Relaxed structures from a DFT study of Si on C's site near the interface of SiO2 on 4H-SiC(1-100)

They can include metastable forms and reference structures, such as a clean host or a free molecule. Learned potentials proposed many of the starting structures, and made any amorphous part.

A periodic cell (C79H4O69Si113, charge -2), relaxed in r2SCAN:
265
Lattice="12.3112 0 0 0 10.0772 0 -0.1149 0.7693 25.09" pbc="T T T"
Si 7.616 5.173 0.174
Si 4.519 5.287 0.171
C 7.755 7.078 0.199
C 1.481 7.189 0.232
C 4.594 7.2 0.159
H 3.023 10.035 0.17
Si 10.741 5.149 0.347
Si 1.471 5.299 0.309
C 10.736 7.041 0.369
C 6.067 4.585 1.043
Si 6.085 2.701 1.133
Si 3.018 2.79 1.117
C 9.143 4.547 1.12
Si 3.045 7.769 1.131
Si 6.154 7.78 1.052
Si 9.175 2.703 1.222
Si 12.287 2.656 1.155
C 12.292 4.542 1.169
C 3.025 4.684 1.179
Si 9.205 7.764 1.196
Si 12.274 7.766 1.183
C 3.032 9.637 1.194
C 12.225 9.644 1.188
C 6.157 9.663 1.155
C 9.182 9.659 1.175
Si 1.489 0.201 2.042
Si 4.581 0.21 2.022
C 1.52 2.094 2.024
C 4.541 2.109 1.998
Si 7.653 0.196 2.088
Si 10.714 0.192 2.094
C 7.62 2.093 2.059
C 10.734 2.087 2.064
C 6.137 7.124 2.847
Si 6.098 5.224 2.871
Si 9.169 5.217 2.912
Si 12.273 5.206 2.946
Si 3.034 5.257 2.945
C 3.041 7.145 2.914
C 9.197 7.114 2.943
C 12.276 7.108 2.938
Si 1.503 2.712 3.816
Si 4.555 2.716 3.798
Si 7.633 2.711 3.825
Si 10.732 2.708 3.832
C 1.501 4.602 3.834
C 4.573 4.607 3.797
C 7.63 4.599 3.79
C 10.717 4.596 3.807
Si 7.651 7.741 3.81
Si 10.738 7.737 3.838
Si 1.502 7.753 3.828
Si 4.589 7.759 3.784
C 1.489 9.641 3.816
C 4.581 9.647 3.798
C 7.653 9.63 3.839
C 10.725 9.627 3.847
Si 3.034 0.19 4.705
Si 6.107 0.193 4.71
Si 9.189 0.187 4.73
Si 12.27 0.19 4.726
C 3.031 2.087 4.698
C 6.092 2.087 4.686
C 9.183 2.084 4.696
C 12.274 2.087 4.703
Si 1.493 5.23 5.617
Si 4.57 5.232 5.583
Si 7.64 5.23 5.581
Si 10.724 5.228 5.595
C 1.498 7.125 5.602
C 4.581 7.129 5.564
C 7.649 7.123 5.579
C 10.733 7.12 5.603
Si 3.023 2.709 6.484
Si 6.094 2.708 6.468
Si 9.188 2.708 6.474
Si 12.268 2.709 6.489
C 3.037 4.601 6.489
C 6.101 4.596 6.453
C 9.185 4.598 6.462
C 12.256 4.6 6.486
Si 3.042 7.747 6.49
Si 9.19 7.747 6.487
Si 12.268 7.747 6.509
Si 6.114 7.75 6.475
C 3.029 9.635 6.476
C 6.108 9.638 6.474
C 9.194 9.635 6.491
C 12.269 9.635 6.492
C 4.558 2.084 7.347
C 7.641 2.082 7.328
C 1.488 2.085 7.372
C 10.726 2.09 7.355
Si 1.493 10.268 7.393
Si 4.565 10.267 7.369
Si 7.651 10.267 7.368
Si 10.734 10.27 7.392
Si 6.098 5.225 8.232
C 6.122 7.121 8.234
Si 3.037 5.224 8.292
Si 9.19 5.23 8.251
Si 12.252 5.227 8.282
C 3.045 7.121 8.267
C 9.191 7.123 8.251
C 12.261 7.122 8.284
Si 4.542 2.705 9.133
Si 7.638 2.709 9.101
Si 10.731 2.711 9.15
C 1.475 4.59 9.145
C 7.636 4.597 9.075
Si 7.656 7.75 9.147
C 4.569 9.627 9.125
C 7.659 9.634 9.131
Si 1.476 2.694 9.176
C 4.592 4.596 9.161
C 10.708 4.605 9.174
Si 1.501 7.75 9.172
Si 4.602 7.742 9.152
Si 10.711 7.752 9.179
C 1.489 9.635 9.162
C 10.738 9.637 9.158
C 6.095 2.07 9.939
C 3.018 2.068 10.031
C 9.175 2.079 9.963
Si 6.107 10.265 9.997
Si 9.201 10.273 10.034
C 12.242 2.092 10.052
Si -0.042 10.272 10.096
Si 3.035 10.251 10.056
Si 7.633 5.235 10.832
Si 1.479 5.23 10.925
C 1.509 7.126 10.938
C 4.657 7.117 10.921
C 7.666 7.131 10.921
Si 4.638 5.222 10.984
Si 10.705 5.26 10.987
C 10.684 7.146 10.968
Si 6.078 2.676 11.693
Si 9.181 2.68 11.732
C 3.041 4.617 11.727
C 9.113 4.564 11.735
Si 2.99 2.719 11.848
C 6.212 4.55 11.846
Si 3.106 7.702 11.798
Si 12.256 7.747 11.809
Si 6.161 7.8 11.823
C 3.07 9.568 11.803
C 6.128 9.666 11.754
C 9.205 9.682 11.815
Si 12.233 2.741 11.894
C 12.231 4.658 11.875
Si 9.161 7.814 11.863
C -0.047 9.597 11.872
C 4.596 2.083 12.615
C 7.618 2.106 12.557
C 10.646 2.072 12.649
Si 7.641 10.329 12.649
Si 4.586 10.281 12.665
Si 1.544 10.128 12.796
Si 10.749 10.29 12.773
O 8.712 5.016 13.093
O 3.318 6.921 13.236
O 12.182 7.052 13.292
Si 3.034 5.315 13.44
Si 1.451 2.216 13.459
Si 7.198 4.456 13.524
O 6.38 7.486 13.45
O 8.966 7.584 13.502
Si 0.087 5.457 13.585
H 10.623 2.485 13.666
O 7.473 2.852 13.801
O 1.712 9.138 14.096
H 4.618 9.805 14.066
O 4.136 4.44 14.222
O 1.586 5.236 14.155
O 7.597 9.729 14.169
Si 4.336 2.763 14.306
Si 7.64 8.101 14.327
O 10.829 9.833 14.358
O 11.408 5.048 14.797
O 6.697 5.062 14.896
O 3.187 2.275 15.353
O 5.475 2.503 15.414
Si 1.703 8.717 15.636
O 2.695 7.444 15.858
O 7.638 7.83 15.923
Si 11.183 9.4 15.886
O 0.142 8.392 15.99
Si 11.409 4.665 16.368
Si 6.143 5.067 16.441
O 5.163 6.377 16.429
O 11.054 3.087 16.487
O 9.91 8.747 16.609
O 2.229 9.917 16.604
Si 4.283 2.81 16.677
O 11.579 0.592 16.794
Si 3.998 7.379 16.835
O 4.587 8.912 16.958
O 0.532 4.902 17.104
O 10.236 5.476 17.128
O 3.085 3.91 17.179
O 7.542 5.235 17.204
Si 8.479 8.359 17.234
O 5.441 3.9 17.28
Si 11.784 2.016 17.454
Si 3.569 10.086 17.515
O 4.215 1.466 17.641
O 1.018 2.398 17.689
Si 1.643 3.904 17.794
Si 8.87 5.54 17.99
O 7.739 9.625 17.992
O 3.373 7.01 18.296
O 8.695 7.148 18.332
O 11.118 2.123 18.93
O 3.18 9.591 19.033
O 8.951 4.392 19.166
O 1.781 4.314 19.368
Si 3.354 8.057 19.52
Si 8.016 10.229 19.498
O 9.595 9.829 19.62
O 7.894 1.811 19.773
O 4.804 7.903 20.215
Si 8.579 3.267 20.296
O 11.69 8.174 20.335
O 2.087 7.69 20.447
Si 11.307 2.168 20.53
O 7.044 9.357 20.525
Si 10.678 9.396 20.733
Si 1.208 4.348 20.852
Si 0.627 7.373 21.041
O 11.55 0.65 21.068
O 9.914 2.782 21.084
O 0.193 3.104 21.07
O 0.419 5.766 21.052
Si 6.123 8.115 21.096
O 6.931 6.704 21.238
O 7.797 4.195 21.426
O 2.441 4.159 21.936
O 9.684 8.99 21.939
Si 7.8 5.663 22.142
O 9.242 6.439 22.345
O 0.618 7.915 22.559
O 5.535 8.349 22.587
Si 9.383 7.905 23.06
O 2.936 8.967 23.114
Si 2.734 4.518 23.478
Si 1.4 8.797 23.636
Si 4.471 8.936 23.622
O 7.307 5.482 23.697
O 0.768 10.314 23.687
O 4.941 10.511 23.742
O 4.083 5.432 23.75
O 7.631 0.907 23.857
O 10.483 0.874 23.89
O 1.447 5.429 23.9
O 8.013 8.259 23.905
H 10.685 5.501 24.027
O 10.66 8.131 24.042
Si 11.974 1.042 24.561
Si 6.156 1.127 24.553
Si 9.057 1.209 24.598
O 2.85 3.272 24.559
O 5.947 2.737 24.74
O -0.103 2.662 24.762
O 9.068 2.832 24.809

A periodic cell (C79H4O69Si113, charge -2), relaxed in r2SCAN:
265
Lattice="12.3112 0 0 0 10.0772 0 -0.1149 0.7693 25.09" pbc="T T T"
Si 7.63 5.181 0.171
Si 4.524 5.295 0.175
C 7.764 7.089 0.186
C 1.485 7.198 0.237
C 4.598 7.208 0.158
H 3.026 10.046 0.171
Si 10.745 5.162 0.35
Si 1.476 5.308 0.311
C 10.74 7.054 0.374
C 6.076 4.596 1.041
Si 6.16 7.789 1.048
Si 6.09 2.711 1.134
Si 3.021 2.801 1.124
C 9.149 4.56 1.129
Si 3.048 7.781 1.131
Si 9.179 2.715 1.224
Si 12.289 2.667 1.156
C 12.295 4.554 1.172
C 3.03 4.694 1.185
Si 9.208 7.776 1.194
Si 12.277 7.778 1.186
C 3.035 9.649 1.196
C 6.16 9.673 1.156
C 9.185 9.672 1.175
C 12.228 9.657 1.187
Si 1.49 0.213 2.043
Si 4.584 0.222 2.023
C 1.521 2.106 2.03
C 4.545 2.122 2.002
Si 7.657 0.209 2.089
Si 10.717 0.204 2.094
C 7.626 2.105 2.063
C 10.736 2.099 2.068
C 6.14 7.137 2.847
Si 6.102 5.237 2.872
Si 9.171 5.232 2.916
Si 12.273 5.22 2.949
Si 3.034 5.27 2.949
C 9.197 7.129 2.944
C 12.276 7.122 2.942
C 3.041 7.159 2.917
Si 1.501 2.727 3.82
Si 4.559 2.73 3.8
Si 7.64 2.726 3.829
Si 10.731 2.723 3.836
C 1.499 4.617 3.839
C 4.574 4.622 3.8
C 7.633 4.614 3.796
C 10.717 4.612 3.813
Si 1.501 7.768 3.83
Si 4.59 7.773 3.784
Si 7.653 7.756 3.812
Si 10.736 7.753 3.839
C 7.656 9.645 3.842
C 10.725 9.642 3.849
C 1.487 9.656 3.819
C 4.582 9.662 3.801
Si 3.033 0.206 4.705
Si 6.11 0.208 4.711
Si 9.191 0.203 4.737
Si 12.267 0.206 4.729
C 3.03 2.103 4.698
C 6.099 2.102 4.686
C 9.188 2.101 4.712
C 12.268 2.104 4.709
Si 1.486 5.247 5.621
Si 4.568 5.248 5.586
Si 7.64 5.247 5.587
Si 10.72 5.246 5.6
C 1.492 7.143 5.606
C 4.578 7.146 5.567
C 7.649 7.14 5.583
C 10.729 7.138 5.606
Si 3.02 2.726 6.482
Si 6.101 2.725 6.463
Si 9.193 2.726 6.497
Si 12.257 2.728 6.494
C 3.03 4.618 6.491
C 6.1 4.614 6.457
C 9.185 4.617 6.475
C 12.248 4.619 6.495
Si 3.036 7.765 6.49
Si 6.113 7.768 6.475
Si 9.189 7.766 6.494
Si 12.261 7.766 6.513
C 3.025 9.654 6.477
C 6.111 9.655 6.476
C 9.196 9.654 6.501
C 12.262 9.653 6.498
C 4.567 2.102 7.324
C 7.643 2.102 7.344
C 1.474 2.105 7.362
C 10.73 2.112 7.398
Si 1.485 10.288 7.393
Si 4.565 10.286 7.363
Si 7.652 10.286 7.374
Si 10.734 10.292 7.41
Si 6.092 5.245 8.235
C 6.117 7.139 8.235
Si 3.023 5.244 8.291
Si 9.186 5.249 8.265
Si 12.238 5.248 8.293
C 3.033 7.141 8.268
C 9.188 7.144 8.261
C 12.25 7.143 8.29
Si 4.55 2.725 9.1
Si 7.636 2.727 9.122
C 7.629 4.616 9.082
Si 4.592 7.76 9.145
Si 7.649 7.771 9.149
C 4.566 9.642 9.119
C 7.657 9.655 9.138
Si 1.457 2.715 9.159
Si 10.741 2.732 9.214
C 1.459 4.613 9.154
C 4.579 4.616 9.156
C 10.7 4.627 9.206
Si 1.489 7.773 9.173
Si 10.707 7.778 9.192
C 1.477 9.655 9.163
C 10.74 9.665 9.182
C 3.024 2.078 9.921
C 6.082 2.091 9.943
C 9.165 2.1 10.009
Si 3.028 10.267 10.034
Si 6.1 10.288 9.991
C -0.04 2.126 10.14
Si -0.034 10.311 10.125
Si 9.196 10.296 10.053
Si 7.613 5.253 10.834
Si 1.45 5.261 10.937
C 4.636 7.136 10.914
C 1.49 7.155 10.944
C 7.65 7.152 10.924
Si 4.602 5.236 10.978
Si 10.693 5.28 11.021
C 10.679 7.178 10.987
Si 2.854 2.688 11.692
Si 6.007 2.686 11.704
C 3.005 4.627 11.73
C 6.113 9.697 11.749
Si 9.171 2.699 11.787
C 6.17 4.563 11.825
C 9.086 4.58 11.757
Si 3.089 7.729 11.79
Si 6.137 7.827 11.811
Si 12.25 7.802 11.821
C 3.053 9.594 11.797
C 9.195 9.71 11.836
C 12.221 4.697 11.928
Si 9.144 7.839 11.87
C -0.03 9.657 11.902
Si 0.026 2.794 12.082
C 4.476 2.103 12.57
C 7.557 2.132 12.603
Si 4.56 10.308 12.645
C 10.659 2.101 12.708
Si 7.619 10.35 12.66
Si 10.746 10.311 12.81
Si 1.574 10.17 12.858
O 8.65 4.966 13.128
O 3.309 6.938 13.231
O 12.157 7.129 13.31
Si 2.967 5.355 13.435
O 6.335 7.517 13.437
Si 7.106 4.452 13.479
O 8.922 7.574 13.498
Si 0.033 5.539 13.617
H 10.582 2.477 13.74
O 7.276 2.85 13.864
Si 1.268 2.139 13.984
H 4.614 9.821 14.041
Si 3.615 2.751 14.076
O 1.772 9.12 14.118
O 1.53 5.288 14.168
O 7.572 9.738 14.177
O 3.928 4.382 14.315
Si 7.601 8.107 14.317
O 10.817 9.777 14.364
O 6.524 5.139 14.78
O 11.376 5.15 14.844
O 0.58 1.915 15.44
O 4.143 2.044 15.427
Si 1.736 8.712 15.662
O 2.749 7.443 15.881
O 7.549 7.815 15.906
Si 11.163 9.331 15.901
O 0.18 8.377 16.001
Si 6.17 5.035 16.346
Si 11.4 4.676 16.401
O 10.996 3.134 16.471
O 9.887 8.573 16.54
O 5.133 6.253 16.608
O 2.301 9.906 16.637
Si 4.248 2.757 16.869
O 5.612 3.618 16.9
Si 3.998 7.34 16.916
O 11.425 10.551 16.89
Si 12.019 1.969 17.047
O 7.602 5.121 17.034
O 0.566 4.875 17.1
O 4.619 8.861 17.084
O 3.114 3.876 17.15
O 10.275 5.519 17.206
Si 8.444 8.313 17.203
Si 3.581 10.028 17.631
O 4.202 1.44 17.833
O 1.147 2.381 17.785
Si 1.651 3.9 17.843
Si 8.847 5.498 17.952
O 7.745 9.605 17.959
O 3.306 6.967 18.338
O 8.558 7.085 18.297
O 11.272 2.124 18.698
O 8.839 4.36 19.118
O 3.157 9.528 19.124
O 1.903 4.404 19.368
Si 8.037 10.178 19.48
Si 3.343 7.984 19.59
O 9.598 9.738 19.584
O 7.904 1.756 19.781
O 4.824 7.812 20.209
Si 11.41 2.133 20.266
Si 8.633 3.217 20.265
O 11.702 8.114 20.336
O 2.105 7.61 20.535
O 7.053 9.293 20.497
Si 10.718 9.381 20.687
Si 1.246 4.324 20.833
O 10.031 2.755 20.907
O 0.285 3.043 20.933
O 11.609 10.706 20.916
O 0.412 5.713 21.076
Si 0.615 7.32 21.077
Si 6.142 8.058 21.094
O 6.942 6.644 21.252
O 7.91 4.149 21.452
O 2.46 4.146 21.944
O 9.745 9.017 21.936
Si 7.859 5.629 22.146
O 9.271 6.462 22.335
O 0.603 7.893 22.584
O 5.531 8.334 22.571
Si 9.406 7.931 23.047
O 2.935 8.965 23.113
Si 2.741 4.519 23.483
Si 1.397 8.796 23.637
Si 4.475 8.931 23.613
O 7.358 5.462 23.701
O 0.765 10.314 23.682
O 4.955 10.505 23.734
O 4.091 5.434 23.756
O 7.635 0.918 23.858
O 10.486 0.888 23.888
O 1.457 5.433 23.904
O 8.025 8.271 23.889
H 10.684 5.514 24.03
O 10.667 8.151 24.052
Si 6.159 1.132 24.552
Si 11.977 1.053 24.554
Si 9.062 1.223 24.597
O 2.856 3.277 24.569
O 5.945 2.742 24.743
O -0.098 2.672 24.765
O 9.071 2.845 24.811

A periodic cell (C79H4O69Si113, charge +2), relaxed in r2SCAN:
265
Lattice="12.3112 0 0 0 10.0772 0 -0.1149 0.7693 25.09" pbc="T T T"
Si 7.608 5.175 0.164
Si 4.517 5.295 0.166
C 7.755 7.081 0.179
C 1.477 7.19 0.233
C 4.59 7.207 0.159
H 3.02 10.042 0.166
Si 10.732 5.149 0.331
Si 1.469 5.3 0.293
C 10.728 7.043 0.355
C 6.064 4.593 1.043
Si 6.147 7.792 1.047
Si 6.081 2.708 1.123
Si 12.281 2.662 1.139
Si 3.016 2.796 1.11
C 9.137 4.554 1.116
Si 3.039 7.778 1.126
C 6.153 9.672 1.149
Si 9.168 2.709 1.211
C 12.287 4.549 1.157
C 3.022 4.689 1.175
Si 9.198 7.781 1.191
Si 12.27 7.776 1.174
C 3.028 9.645 1.191
C 9.177 9.669 1.168
C 12.22 9.652 1.182
Si 1.483 0.211 2.028
Si 4.577 0.22 2.011
C 1.514 2.103 2.019
C 4.538 2.117 1.997
Si 7.647 0.207 2.078
Si 10.709 0.202 2.082
C 7.617 2.102 2.058
C 10.729 2.096 2.058
C 6.133 7.134 2.846
Si 6.095 5.234 2.859
Si 9.163 5.227 2.898
Si 12.266 5.216 2.929
Si 3.029 5.267 2.933
C 9.19 7.125 2.938
C 12.268 7.117 2.934
C 3.036 7.155 2.915
Si 1.496 2.724 3.798
Si 4.554 2.728 3.784
Si 7.631 2.723 3.813
Si 10.724 2.72 3.816
C 1.494 4.613 3.83
C 4.569 4.618 3.795
C 7.626 4.611 3.789
C 10.71 4.608 3.802
Si 1.495 7.765 3.812
Si 4.585 7.771 3.771
Si 7.645 7.755 3.8
Si 10.731 7.75 3.824
C 7.65 9.641 3.841
C 10.718 9.638 3.845
C 1.482 9.652 3.815
C 4.578 9.658 3.799
Si 3.029 0.203 4.686
Si 6.104 0.206 4.699
Si 9.185 0.2 4.721
Si 12.262 0.202 4.709
C 3.026 2.099 4.69
C 6.092 2.099 4.688
C 9.18 2.096 4.702
C 12.264 2.099 4.699
Si 1.485 5.246 5.597
Si 4.57 5.247 5.565
Si 7.637 5.245 5.565
Si 10.715 5.244 5.576
C 1.49 7.139 5.602
C 4.578 7.143 5.567
C 7.645 7.137 5.582
C 10.726 7.134 5.603
Si 6.1 2.724 6.448
Si 3.021 2.727 6.451
Si 9.181 2.725 6.464
Si 12.253 2.726 6.462
C 3.032 4.616 6.484
C 6.099 4.611 6.456
C 9.18 4.613 6.465
C 12.246 4.615 6.485
Si 3.037 7.762 6.468
Si 6.112 7.765 6.461
Si 9.184 7.763 6.474
Si 12.26 7.762 6.488
C 3.025 9.65 6.478
C 9.191 9.649 6.501
C 12.26 9.649 6.495
C 6.107 9.652 6.484
C 1.477 2.098 7.348
C 4.557 2.098 7.33
C 7.642 2.098 7.346
C 10.721 2.104 7.37
Si 1.485 10.28 7.364
Si 4.562 10.279 7.351
Si 7.65 10.281 7.365
Si 10.729 10.283 7.384
Si 6.104 5.247 8.214
Si 9.18 5.25 8.234
C 6.12 7.14 8.242
Si 3.035 5.247 8.259
Si 12.235 5.249 8.257
C 3.039 7.14 8.269
C 9.185 7.142 8.258
C 12.253 7.14 8.287
Si 1.46 2.725 9.094
Si 4.569 2.729 9.069
Si 7.644 2.728 9.102
Si 10.704 2.732 9.133
C 1.467 4.611 9.135
C 7.634 4.615 9.091
Si 1.493 7.764 9.146
Si 4.599 7.76 9.131
Si 7.654 7.766 9.143
C 4.562 9.645 9.14
C 4.589 4.617 9.158
C 10.695 4.623 9.187
Si 10.703 7.77 9.164
C 1.481 9.653 9.165
C 7.66 9.652 9.153
C 10.738 9.656 9.183
C 6.085 2.085 9.945
C 3.007 2.08 9.95
C 9.174 2.095 10.015
C 12.253 2.109 10.05
Si 3.022 10.251 10.03
Si 6.107 10.277 9.994
Si -0.039 10.275 10.088
Si 9.199 10.287 10.051
Si 7.634 5.253 10.833
Si 1.463 5.269 10.883
C 1.499 7.146 10.944
C 4.653 7.145 10.927
C 7.662 7.15 10.937
Si 4.655 5.26 10.951
Si 10.669 5.288 10.976
C 10.673 7.169 10.975
Si 3.07 2.833 11.581
Si 6.083 2.703 11.67
Si 12.182 2.829 11.748
C 3.039 4.649 11.718
Si 9.2 2.696 11.779
C 9.102 4.572 11.779
Si 3.104 7.686 11.787
Si 12.233 7.732 11.806
Si 6.163 7.815 11.839
C 3.05 9.587 11.831
C 6.12 9.693 11.775
C 6.193 4.564 11.85
C 12.22 4.669 11.867
Si 9.15 7.832 11.883
C -0.033 9.614 11.914
C 9.215 9.712 11.859
O 1.503 2.467 12.374
C 4.474 2.11 12.577
C 7.594 2.121 12.63
C 10.781 2.089 12.716
Si 4.58 10.279 12.663
Si 7.638 10.331 12.688
Si 10.761 10.275 12.835
Si 1.529 9.833 12.904
O 8.683 4.954 13.154
O 3.305 6.909 13.244
O 12.153 7.038 13.296
Si 2.986 5.337 13.435
Si 7.139 4.456 13.521
O 6.364 7.497 13.467
O 8.952 7.575 13.516
Si 0.027 5.454 13.588
H 10.702 2.542 13.716
O 7.289 2.836 13.867
Si 1.821 1.831 13.984
O 1.533 5.12 14.106
O 1.728 8.808 14.118
H 4.584 9.885 14.089
Si 4.002 2.798 14.206
O 7.589 9.727 14.203
O 3.991 4.42 14.332
Si 7.632 8.094 14.356
O 10.911 9.802 14.402
O 11.395 5.013 14.813
O 6.529 5.035 14.859
O 4.623 2.122 15.493
Si 1.755 8.581 15.714
O 7.609 7.799 15.939
O 2.748 7.329 15.993
Si 11.199 9.336 15.953
O 0.193 8.358 16.09
Si 11.46 4.621 16.394
O 2.385 9.929 16.425
O 11.119 3.035 16.453
Si 6.26 5.029 16.458
O 5.203 6.235 16.645
O 9.908 8.659 16.594
O 11.578 0.538 16.841
Si 4.407 2.731 16.998
O 0.643 4.818 17.034
O 7.729 5.122 17.039
Si 4.041 7.267 17.004
O 3.116 3.705 17.096
O 4.621 8.807 17.084
O 5.682 3.687 17.185
O 10.364 5.442 17.229
Si 8.471 8.315 17.26
Si 11.783 1.97 17.486
O 1.054 2.307 17.631
Si 3.574 9.975 17.577
O 4.222 1.364 17.839
Si 1.666 3.807 17.812
Si 8.942 5.482 18.011
O 7.752 9.589 18.002
O 8.669 7.075 18.32
O 3.387 6.88 18.429
O 11.151 2.157 18.943
O 2.976 9.46 18.985
O 8.935 4.34 19.165
O 1.854 4.221 19.352
Si 8.05 10.195 19.523
Si 3.321 7.992 19.612
O 9.633 9.793 19.59
O 7.918 1.778 19.78
O 4.81 8.014 20.205
Si 8.589 3.231 20.332
O 11.705 8.133 20.337
O 7.085 9.33 20.542
Si 11.329 2.146 20.559
O 2.101 7.617 20.561
Si 10.7 9.365 20.73
Si 1.247 4.309 20.857
O 0.424 5.709 21.002
O 11.577 10.697 21.044
O 9.938 2.764 21.101
O 0.242 3.061 21.061
Si 0.606 7.319 21.087
Si 6.132 8.114 21.119
O 6.891 6.673 21.22
O 7.798 4.177 21.426
O 2.48 4.156 21.924
O 9.689 8.988 21.926
Si 7.781 5.652 22.139
O 9.217 6.445 22.32
O 0.576 7.868 22.597
O 5.532 8.336 22.599
Si 9.366 7.904 23.043
O 2.922 8.949 23.101
Si 2.752 4.517 23.477
Si 1.389 8.786 23.634
Si 4.457 8.938 23.62
O 4.094 5.436 23.747
O 7.298 5.477 23.692
O 0.751 10.3 23.672
O 4.93 10.511 23.735
O 7.623 0.91 23.846
O 10.476 0.879 23.877
O 1.457 5.424 23.886
O 8 8.264 23.897
H 10.671 5.505 24.009
O 10.628 8.144 24.044
Si 11.968 1.044 24.546
Si 6.147 1.133 24.538
Si 9.05 1.219 24.582
O 2.857 3.271 24.557
O 5.94 2.743 24.736
O -0.105 2.664 24.752
O 9.06 2.84 24.8
